Relaxed crystal structures

CsLa4Ta5W3O28 (P1), relaxed in r2SCAN:
{"group": "P1", "cell": {"a": 7.673, "b": 7.682, "c": 12.363, "alpha": 89.44, "beta": 90.12, "gamma": 89.97}, "sites": [["Cs", "1a", 0.0132, -0.0189, 0.5037], ["La", "1a", 1.0022, 0.9808, -0.0012], ["La", "1a", 0.4974, 0.5064, -0.001], ["La", "1a", 0.0037, 0.5077, -0.0032], ["La", "1a", 0.4975, 0.0152, 0.0009], ["W", "1a", 0.2521, 0.2465, 0.1875], ["W", "1a", 0.7495, 0.7446, 0.1878], ["Ta", "1a", 0.758, 0.2409, 0.1938], ["Ta", "1a", 0.2533, 0.7511, 0.1956], ["Ta", "1a", 0.2404, 0.2493, 0.8066], ["Ta", "1a", 0.7477, 0.7573, 0.8057], ["W", "1a", 0.7474, 0.2518, 0.8159], ["Ta", "1a", 0.2513, 0.7548, 0.8064], ["O", "1a", 0.2926, 0.2651, 1.0076], ["O", "1a", 0.7764, 0.7277, 1.0071], ["O", "1a", 0.705, 0.2661, -0.0003], ["O", "1a", 0.222, 0.7309, 0.007], ["O", "1a", 0.209, 0.2226, 0.3214], ["O", "1a", 0.7326, 0.7709, 0.3234], ["O", "1a", 0.8002, 0.2149, 0.33], ["O", "1a", 0.2637, 0.778, 0.3341], ["O", "1a", 0.2, 0.2309, 0.67], ["O", "1a", 0.7417, 0.784, 0.6671], ["O", "1a", 0.7868, 0.2302, 0.682], ["O", "1a", 0.2572, 0.7771, 0.6674], ["O", "1a", 0.267, 0.4915, 0.1708], ["O", "1a", 0.7619, 0.9912, 0.1429], ["O", "1a", 0.4964, 0.2192, 0.1829], ["O", "1a", 0.9952, 0.7321, 0.1727], ["O", "1a", 0.0047, 0.2572, 0.1351], ["O", "1a", 0.5038, 0.7606, 0.1442], ["O", "1a", 0.7304, 0.4984, 0.1706], ["O", "1a", 0.2359, 0.0002, 0.1442], ["O", "1a", 0.2468, 0.5002, 0.8408], ["O", "1a", 0.7476, 0.0059, 0.8603], ["O", "1a", 0.5026, 0.2478, 0.8219], ["O", "1a", 0.9982, 0.7587, 0.8405], ["O", "1a", 0.9934, 0.2471, 0.8685], ["O", "1a", 0.5008, 0.7525, 0.8588], ["O", "1a", 0.7526, 0.4973, 0.8358], ["O", "1a", 0.2512, 0.0029, 0.8607]]}

CsLa6Ta11WO40 (P-1), relaxed in r2SCAN:
{"group": "P-1", "cell": {"a": 7.7, "b": 7.678, "c": 17.837, "alpha": 77.71, "beta": 77.49, "gamma": 89.92}, "sites": [["Cs", "1b", 0, 0, 0.5], ["W", "1a", 0, 0, 0], ["Ta", "1c", 0, 0.5, 0], ["Ta", "1d", 0.5, 0, 0], ["Ta", "1e", 0.5, 0.5, 0], ["Ta", "2i", 0.8682, 0.8638, 0.2757], ["Ta", "2i", 0.3565, 0.8631, 0.2754], ["Ta", "2i", 0.8689, 0.3511, 0.2734], ["Ta", "2i", 0.3572, 0.3508, 0.2748], ["La", "2i", 0.674, 0.1651, 0.144], ["La", "2i", 0.1805, 0.672, 0.144], ["La", "2i", 0.6765, 0.6662, 0.1455], ["O", "2i", 0.2377, 0.0381, 0.0118], ["O", "2i", 0.9329, 0.237, 0.0154], ["O", "2i", 0.2514, 0.4474, 0.9963], ["O", "2i", 0.5579, 0.2417, 0.0145], ["O", "2i", 0.921, 0.9064, 0.1093], ["O", "2i", 0.4714, 0.9053, 0.1127], ["O", "2i", 0.9451, 0.4858, 0.1132], ["O", "2i", 0.4434, 0.4828, 0.1138], ["O", "2i", 0.8289, 0.8325, 0.3762], ["O", "2i", 0.2949, 0.8311, 0.376], ["O", "2i", 0.8229, 0.2835, 0.3741], ["O", "2i", 0.3018, 0.2838, 0.3755], ["O", "2i", 0.1304, 0.8599, 0.2393], ["O", "2i", 0.6297, 0.8765, 0.2417], ["O", "2i", 0.1295, 0.3898, 0.2421], ["O", "2i", 0.6311, 0.371, 0.2373], ["O", "2i", 0.8757, 0.1262, 0.2346], ["O", "2i", 0.3883, 0.126, 0.2361], ["O", "2i", 0.8699, 0.6229, 0.2459], ["O", "2i", 0.3841, 0.6216, 0.2468]]}

CsLa8AlTi3Ta8O40 (P-1), relaxed in r2SCAN:
{"group": "P-1", "cell": {"a": 7.693, "b": 7.693, "c": 17.422, "alpha": 76.79, "beta": 77.12, "gamma": 90.09}, "sites": [["Cs", "1b", 0, 0, 0.5], ["Al", "1a", 0, 0, 0], ["Ti", "1c", 0, 0.5, 0], ["Ti", "1d", 0.5, 0, 0], ["Ti", "1e", 0.5, 0.5, 0], ["Ta", "2i", 0.8698, 0.8635, 0.2704], ["Ta", "2i", 0.3628, 0.8651, 0.2693], ["Ta", "2i", 0.8662, 0.3598, 0.2701], ["Ta", "2i", 0.3661, 0.3599, 0.2687], ["La", "2i", 0.1863, 0.195, 0.1256], ["La", "2i", 0.6944, 0.1733, 0.1284], ["La", "2i", 0.1848, 0.6924, 0.125], ["La", "2i", 0.6893, 0.6872, 0.1307], ["O", "2i", 0.241, 0.0343, 0.017], ["O", "2i", 0.9489, 0.2477, 0.0023], ["O", "2i", 0.2559, 0.4511, 0.9892], ["O", "2i", 0.5454, 0.2446, 0.0113], ["O", "2i", 0.9122, 0.9338, 0.1122], ["O", "2i", 0.4726, 0.9168, 0.1151], ["O", "2i", 0.9654, 0.4442, 0.1155], ["O", "2i", 0.4155, 0.4624, 0.1144], ["O", "2i", 0.8441, 0.8224, 0.3736], ["O", "2i", 0.2832, 0.8335, 0.3721], ["O", "2i", 0.8113, 0.2914, 0.374], ["O", "2i", 0.3157, 0.2825, 0.3722], ["O", "2i", 0.1387, 0.8826, 0.2245], ["O", "2i", 0.6291, 0.8861, 0.2455], ["O", "2i", 0.1307, 0.3835, 0.2395], ["O", "2i", 0.637, 0.3751, 0.2295], ["O", "2i", 0.8942, 0.1316, 0.231], ["O", "2i", 0.3822, 0.1349, 0.2251], ["O", "2i", 0.8772, 0.6289, 0.2383], ["O", "2i", 0.3871, 0.6267, 0.2426]]}

KLa8AlTi3Ta8O40 (P-1), relaxed in r2SCAN:
{"group": "P-1", "cell": {"a": 7.689, "b": 7.69, "c": 16.783, "alpha": 76.19, "beta": 76.52, "gamma": 89.95}, "sites": [["K", "1b", 0, 0, 0.5], ["Al", "1a", 0, 0, 0], ["Ti", "1c", 0, 0.5, 0], ["Ti", "1d", 0.5, 0, 0], ["Ti", "1e", 0.5, 0.5, 0], ["Ta", "2i", 0.8575, 0.8553, 0.2832], ["Ta", "2i", 0.3538, 0.8563, 0.2822], ["Ta", "2i", 0.8617, 0.3499, 0.2815], ["Ta", "2i", 0.3524, 0.3502, 0.2799], ["La", "2i", 0.1788, 0.1627, 0.1298], ["La", "2i", 0.685, 0.1876, 0.1351], ["La", "2i", 0.1788, 0.6817, 0.1299], ["La", "2i", 0.6821, 0.6872, 0.1379], ["O", "2i", 0.2535, 0.0542, 0.9918], ["O", "2i", 0.9495, 0.2451, 0.0084], ["O", "2i", 0.2385, 0.4498, 0.0234], ["O", "2i", 0.5431, 0.2448, 0.0113], ["O", "2i", 0.9591, 0.9236, 0.1171], ["O", "2i", 0.4191, 0.9156, 0.1204], ["O", "2i", 0.8993, 0.4563, 0.1199], ["O", "2i", 0.4805, 0.4627, 0.119], ["O", "2i", 0.8099, 0.8232, 0.3911], ["O", "2i", 0.2913, 0.829, 0.3898], ["O", "2i", 0.8434, 0.2722, 0.3882], ["O", "2i", 0.2622, 0.2687, 0.3863], ["O", "2i", 0.1231, 0.8639, 0.2476], ["O", "2i", 0.6258, 0.8826, 0.2442], ["O", "2i", 0.1319, 0.3831, 0.2303], ["O", "2i", 0.6182, 0.3485, 0.2598], ["O", "2i", 0.8881, 0.1249, 0.2377], ["O", "2i", 0.3716, 0.1265, 0.2342], ["O", "2i", 0.8651, 0.6179, 0.2532], ["O", "2i", 0.3771, 0.617, 0.2548]]}

CsLa4AlTiTa4O20 (P-1), relaxed in r2SCAN:
{"group": "P-1", "cell": {"a": 5.435, "b": 5.432, "c": 15.999, "alpha": 89.89, "beta": 90.37, "gamma": 90.06}, "sites": [["Cs", "1f", 0.5, 0, 0.5], ["Al", "1a", 0, 0, 0], ["Ti", "1e", 0.5, 0.5, 0], ["Ta", "2i", 0.0022, -0.0087, 0.2736], ["Ta", "2i", 0.5068, 0.4953, 0.2746], ["La", "2i", 0.4964, -0.0034, 0.1263], ["La", "2i", 0.0072, 0.4851, 0.1272], ["O", "2i", 0.2065, 0.2903, 0.9848], ["O", "2i", 0.7088, 0.2048, 0.003], ["O", "2i", 0.0384, 0.0277, 0.1158], ["O", "2i", 0.4657, 0.4744, 0.1194], ["O", "2i", 0.9825, 0.978, 0.3818], ["O", "2i", 0.5274, 0.5113, 0.3829], ["O", "2i", 0.2678, 0.2301, 0.251], ["O", "2i", 0.7461, 0.7504, 0.231], ["O", "2i", 0.7627, 0.2518, 0.2381], ["O", "2i", 0.2446, 0.7327, 0.2411]]}

La4InAlTiTa4O20 (P-1), relaxed in r2SCAN:
{"group": "P-1", "cell": {"a": 5.438, "b": 5.436, "c": 15.878, "alpha": 93.83, "beta": 86.31, "gamma": 90.1}, "sites": [["In", "1f", 0.5, 0, 0.5], ["Al", "1a", 0, 0, 0], ["Ti", "1e", 0.5, 0.5, 0], ["Ta", "2i", -0.0551, 0.0461, 0.2762], ["Ta", "2i", 0.4502, 0.5517, 0.2773], ["La", "2i", 0.4704, 0.0231, 0.1275], ["La", "2i", -0.019, 0.5109, 0.1286], ["O", "2i", 0.2128, 0.2841, 0.9832], ["O", "2i", 0.7109, 0.2078, 0.0022], ["O", "2i", 0.0155, 0.0553, 0.1172], ["O", "2i", 0.4395, 0.4934, 0.1207], ["O", "2i", 0.8932, 1.0459, 0.3854], ["O", "2i", 0.4553, 0.6009, 0.3866], ["O", "2i", 0.213, 0.2837, 0.256], ["O", "2i", 0.6999, 0.7956, 0.2315], ["O", "2i", 0.7119, 0.299, 0.2409], ["O", "2i", 0.1964, 0.7833, 0.2429]]}

KLa4AlTiTa4O20 (P-1), relaxed in r2SCAN:
{"group": "P-1", "cell": {"a": 5.439, "b": 5.437, "c": 16.153, "alpha": 95.25, "beta": 84.88, "gamma": 90.11}, "sites": [["K", "1f", 0.5, 0, 0.5], ["Al", "1a", 0, 0, 0], ["Ti", "1e", 0.5, 0.5, 0], ["Ta", "2i", -0.0755, 0.0661, 0.2726], ["Ta", "2i", 0.43, 0.5721, 0.2737], ["La", "2i", 0.461, 0.0325, 0.1258], ["La", "2i", -0.0285, 0.5203, 0.1269], ["O", "2i", 0.2144, 0.2826, 0.9833], ["O", "2i", 0.711, 0.2082, 0.0022], ["O", "2i", 0.0072, 0.0641, 0.1156], ["O", "2i", 0.4303, 0.5019, 0.1191], ["O", "2i", 0.8652, 1.0729, 0.3802], ["O", "2i", 0.4279, 0.629, 0.3813], ["O", "2i", 0.194, 0.3026, 0.2529], ["O", "2i", 0.6831, 0.8123, 0.2283], ["O", "2i", 0.6941, 0.3165, 0.2377], ["O", "2i", 0.1786, 0.8011, 0.2397]]}

La2InAlTa2O10 (C2/c), relaxed in r2SCAN:
{"group": "C2/c", "cell": {"a": 29.778, "b": 5.441, "c": 5.453, "beta": 98.02}, "sites": [["La", "8f", 0.1868, 0.2456, 0.4492], ["In", "4e", 0, 0.2916, 0.25], ["Al", "4c", 0.25, 0.25, 0], ["Ta", "8f", 0.1078, 0.2574, 0.8922], ["O", "8f", 0.0497, 0.3487, 0.8513], ["O", "8f", 0.1134, 0.0099, 0.1574], ["O", "8f", 0.1307, 0.4941, 0.6553], ["O", "8f", 0.1865, 0.1957, 0.9532], ["O", "8f", 0.2433, 0.4995, 0.2452]]}

KLa2AlTa2O10 (C2/c), relaxed in r2SCAN:
{"group": "C2/c", "cell": {"a": 30.268, "b": 5.418, "c": 5.411, "beta": 97.36}, "sites": [["La", "8f", 0.1876, 0.2456, 0.4537], ["K", "4e", 0, 0.2719, 0.25], ["Al", "4c", 0.25, 0.25, 0], ["Ta", "8f", 0.1084, 0.2525, 0.9016], ["O", "8f", 0.0496, 0.2882, 0.8559], ["O", "8f", 0.1178, 0.0372, 0.1983], ["O", "8f", 0.1279, 0.4736, 0.6421], ["O", "8f", 0.1873, 0.2073, 0.9574], ["O", "8f", 0.2448, 0.4848, 0.2614]]}

TlLa2AlTa2O10 (C2/c), relaxed in r2SCAN:
{"group": "C2/c", "cell": {"a": 30.324, "b": 5.438, "c": 5.423, "beta": 99.07}, "sites": [["La", "8f", 0.1876, 0.2456, 0.4409], ["Tl", "4e", 0, 0.2763, 0.25], ["Al", "4c", 0.25, 0.25, 0], ["Ta", "8f", 0.109, 0.255, 0.8783], ["O", "8f", 0.0507, 0.3179, 0.8217], ["O", "8f", 0.1163, 0.0281, 0.1657], ["O", "8f", 0.1303, 0.4817, 0.6315], ["O", "8f", 0.1873, 0.1995, 0.9479], ["O", "8f", 0.2438, 0.494, 0.2504]]}

TlLa4AlTiTa4O20 (P-1), relaxed in r2SCAN:
{"group": "P-1", "cell": {"a": 5.434, "b": 5.432, "c": 15.74, "alpha": 92.26, "beta": 87.87, "gamma": 90.08}, "sites": [["Tl", "1f", 0.5, 0, 0.5], ["Al", "1a", 0, 0, 0], ["Ti", "1e", 0.5, 0.5, 0], ["Ta", "2i", -0.0331, 0.0242, 0.2783], ["Ta", "2i", 0.472, 0.5292, 0.2794], ["La", "2i", 0.4805, 0.0126, 0.1284], ["La", "2i", -0.009, 0.5007, 0.1294], ["O", "2i", 0.2102, 0.2867, 0.9836], ["O", "2i", 0.7099, 0.2065, 0.0025], ["O", "2i", 0.0243, 0.0444, 0.1179], ["O", "2i", 0.4496, 0.4856, 0.1215], ["O", "2i", 0.9269, 0.0188, 0.3883], ["O", "2i", 0.4828, 0.566, 0.3894], ["O", "2i", 0.2347, 0.2617, 0.257], ["O", "2i", 0.7175, 0.7778, 0.2338], ["O", "2i", 0.7318, 0.2803, 0.2425], ["O", "2i", 0.2147, 0.7629, 0.2449]]}

TlLa4AlTiTa4O20 (P-1), relaxed in r2SCAN:
{"group": "P-1", "cell": {"a": 7.691, "b": 7.695, "c": 16.138, "alpha": 103.79, "beta": 90.05, "gamma": 90}, "sites": [["Tl", "2i", 0.2499, 0.9475, 0.4997], ["Al", "1a", 0, 0, 0], ["Al", "1e", 0.5, 0.5, 0], ["Ti", "1d", 0.5, 0, 0], ["Ti", "1c", 0, 0.5, 0], ["Ta", "2i", 0.9947, 0.1344, 0.2783], ["Ta", "2i", 0.4958, 0.6406, 0.2786], ["Ta", "2i", 0.5015, 0.1351, 0.2794], ["Ta", "2i", 0.0004, 0.6412, 0.2797], ["La", "2i", 0.2464, 0.8231, 0.1294], ["La", "2i", 0.748, 0.3101, 0.1276], ["La", "2i", 0.2466, 0.3132, 0.1323], ["La", "2i", 0.7458, 0.7988, 0.1271], ["O", "2i", 0.2485, 0.0233, 0.9815], ["O", "2i", 0.7484, 0.531, 0.9842], ["O", "2i", 0.4629, 0.7525, 0.0088], ["O", "2i", 0.9627, 0.245, -0.0058], ["O", "2i", 0.0349, 0.0728, 0.1183], ["O", "2i", 0.5354, 0.5432, 0.1181], ["O", "2i", 0.4663, 0.0781, 0.1217], ["O", "2i", 0.9661, 0.5489, 0.1217], ["O", "2i", 0.9668, 0.1673, 0.3877], ["O", "2i", 0.4692, 0.7217, 0.3879], ["O", "2i", 0.5299, 0.1658, 0.3888], ["O", "2i", 0.0277, 0.7208, 0.3891], ["O", "2i", 0.2483, 0.1127, 0.2582], ["O", "2i", 0.7482, 0.6227, 0.2585], ["O", "2i", 0.7476, 0.1182, 0.2329], ["O", "2i", 0.2477, 0.6233, 0.2336], ["O", "2i", 0.5049, 0.8663, 0.2358], ["O", "2i", 0.0058, 0.3739, 0.2514], ["O", "2i", 0.4897, 0.3742, 0.2527], ["O", "2i", 0.9903, 0.866, 0.2368]]}

TlLa4AlTiTa4O20 (P21), relaxed in r2SCAN:
{"group": "P2_1", "cell": {"a": 7.89, "b": 5.545, "c": 18.802, "beta": 95.98}, "sites": [["Tl", "2a", 0.0582, -0.0025, 0.216], ["La", "2a", 0.0185, 0.4924, 0.0702], ["La", "2a", 0.5169, 0.4893, 0.0722], ["La", "2a", 0.1101, 0.4799, 0.4382], ["La", "2a", 0.6116, 0.4541, 0.4462], ["Al", "2a", 0.2713, -0.0037, 0.0746], ["Ti", "2a", 0.7618, -0.0044, 0.0753], ["Ta", "2a", 0.3107, 0.4924, 0.2201], ["Ta", "2a", 0.8034, 0.4943, 0.2264], ["Ta", "2a", 0.3482, -0.0086, 0.3649], ["Ta", "2a", 0.843, -0.0132, 0.3687], ["O", "2a", 0.5148, 0.0045, 0.0647], ["O", "2a", 0.018, 0.0007, 0.0647], ["O", "2a", 0.5548, 0.4795, 0.2135], ["O", "2a", 0.0512, 0.5095, 0.2122], ["O", "2a", 0.5947, 0.0428, 0.3737], ["O", "2a", 0.093, -0.0335, 0.3719], ["O", "2a", 0.2528, 0.2692, 0.0063], ["O", "2a", 0.7497, 0.2746, 0.0043], ["O", "2a", 0.2856, 0.2465, 0.1437], ["O", "2a", 0.7862, 0.2522, 0.1455], ["O", "2a", 0.2867, 0.7227, 0.1356], ["O", "2a", 0.7801, 0.7211, 0.1357], ["O", "2a", 0.3078, 0.2789, 0.3029], ["O", "2a", 0.8453, 0.2949, 0.309], ["O", "2a", 0.3404, 0.7628, 0.2886], ["O", "2a", 0.8021, 0.7787, 0.2864], ["O", "2a", 0.3524, 0.2181, 0.4492], ["O", "2a", 0.8732, 0.2128, 0.454], ["O", "2a", 0.37, 0.734, 0.439], ["O", "2a", 0.8485, 0.7288, 0.4368]]}

TlLa4AlTiTa4O20 (P21), relaxed in r2SCAN:
{"group": "P2_1", "cell": {"a": 7.812, "b": 5.563, "c": 19.433, "beta": 96.26}, "sites": [["Tl", "2a", 0.5951, 0.4902, 0.4162], ["La", "2a", 0.0214, 0.5229, 0.0668], ["La", "2a", 0.515, 0.4957, 0.0698], ["La", "2a", 0.1226, 0.4205, 0.4558], ["La", "2a", 0.549, 0.0011, 0.2201], ["Al", "2a", 0.2689, 0.003, 0.0727], ["Ti", "2a", 0.7757, 0.0041, 0.0741], ["Ta", "2a", 0.2988, 0.4999, 0.2174], ["Ta", "2a", 0.8129, 0.4994, 0.221], ["Ta", "2a", 0.3293, 0.9894, 0.3638], ["Ta", "2a", 0.8502, 0.9907, 0.3648], ["O", "2a", 0.5142, -0.0157, 0.0604], ["O", "2a", 0.02, 0.008, 0.0701], ["O", "2a", 0.5553, 0.5478, 0.2062], ["O", "2a", 0.05, 0.4654, 0.1995], ["O", "2a", 0.5899, 0.9646, 0.3524], ["O", "2a", 0.0865, 0.0941, 0.3541], ["O", "2a", 0.239, 0.2742, 0.0082], ["O", "2a", 0.7656, 0.2801, 0.0073], ["O", "2a", 0.3266, 0.2342, 0.1431], ["O", "2a", 0.7477, 0.2317, 0.1452], ["O", "2a", 0.2866, 0.7196, 0.1274], ["O", "2a", 0.7831, 0.7156, 0.1299], ["O", "2a", 0.3554, 0.2666, 0.2859], ["O", "2a", 0.7889, 0.2618, 0.287], ["O", "2a", 0.3115, 0.786, 0.2692], ["O", "2a", 0.8335, 0.7759, 0.2761], ["O", "2a", 0.3674, 0.1772, 0.4435], ["O", "2a", 0.8557, 0.1922, 0.4437], ["O", "2a", 0.2903, 0.7035, 0.4058], ["O", "2a", 0.9057, 0.7316, 0.4245]]}
